Relaxed structures from a DFT study of the superlattice intrinsic stacking fault on (1 1 1) with displacement vector 1/3[-1 -1 2] in L12 Al3Sc

They can include metastable forms and reference structures, such as a clean host or a free molecule. Learned potentials proposed many of the starting structures, and made any amorphous part.

The faulted cell (54 Al and 18 Sc atoms), relaxed in r2SCAN:
72
Lattice="5.7793 0 -0.0007 2.8897 5.0051 -0.0003 -2.8951 -1.6676 42.3429" pbc="T T T"
Sc 0 0 0
Al 2.89 0 0
Al 1.445 2.503 0
Al 4.335 2.503 0
Sc 2.889 1.668 2.356
Al 5.778 1.669 2.361
Al 4.334 4.17 2.361
Al 7.223 4.17 2.361
Al 1.442 0.833 4.717
Al 4.333 0.833 4.717
Al 2.888 3.338 4.718
Sc 5.777 3.336 4.733
Sc -0.003 0 7.076
Al 2.887 0.01 7.072
Al 1.45 2.498 7.072
Al 4.323 2.498 7.072
Sc 2.885 1.67 9.435
Al 5.775 1.753 9.413
Al 4.403 4.131 9.413
Al 7.149 4.131 9.413
Sc -0.004 0.001 11.736
Al 2.886 -0.082 11.758
Al 1.369 2.545 11.759
Al 4.402 2.545 11.758
Sc 2.886 1.669 14.095
Al 5.776 1.66 14.099
Al 4.323 4.177 14.099
Al 7.23 4.177 14.1
Sc 5.777 3.337 16.438
Al 1.443 0.836 16.454
Al 4.33 0.836 16.454
Al 2.887 3.336 16.454
Sc -0.003 0.001 18.815
Al 2.886 0 18.81
Al 1.441 2.504 18.81
Al 4.331 2.504 18.811
Al 1.439 -0.833 21.171
Al 4.329 -0.833 21.171
Sc 2.884 1.669 21.171
Al 5.774 1.669 21.171
Al 1.437 0.835 23.532
Al 4.328 0.834 23.532
Al 2.882 3.338 23.532
Sc 5.772 3.337 23.528
Sc -0.008 0.001 25.905
Al 2.882 0.002 25.888
Al 1.438 2.503 25.889
Al 4.326 2.503 25.888
Al -1.461 -0.839 28.243
Al 1.446 -0.838 28.243
Al -0.007 1.678 28.243
Sc 2.882 1.669 28.247
Al 1.366 0.793 30.584
Al 4.4 0.793 30.584
Sc 5.772 3.337 30.606
Al 2.882 3.42 30.584
Al -1.38 -0.793 32.929
Al 1.366 -0.793 32.929
Al -0.007 1.585 32.93
Sc 2.883 1.668 32.907
Al 1.446 0.84 35.271
Al 4.319 0.84 35.27
Al 2.882 3.328 35.271
Sc 5.771 3.338 35.267
Sc -0.009 0.002 37.609
Al 2.881 0.001 37.625
Al 1.435 2.505 37.625
Al 4.327 2.505 37.625
Al -1.454 -0.832 39.982
Al 1.435 -0.832 39.982
Al -0.01 1.669 39.982
Sc 2.88 1.67 39.986
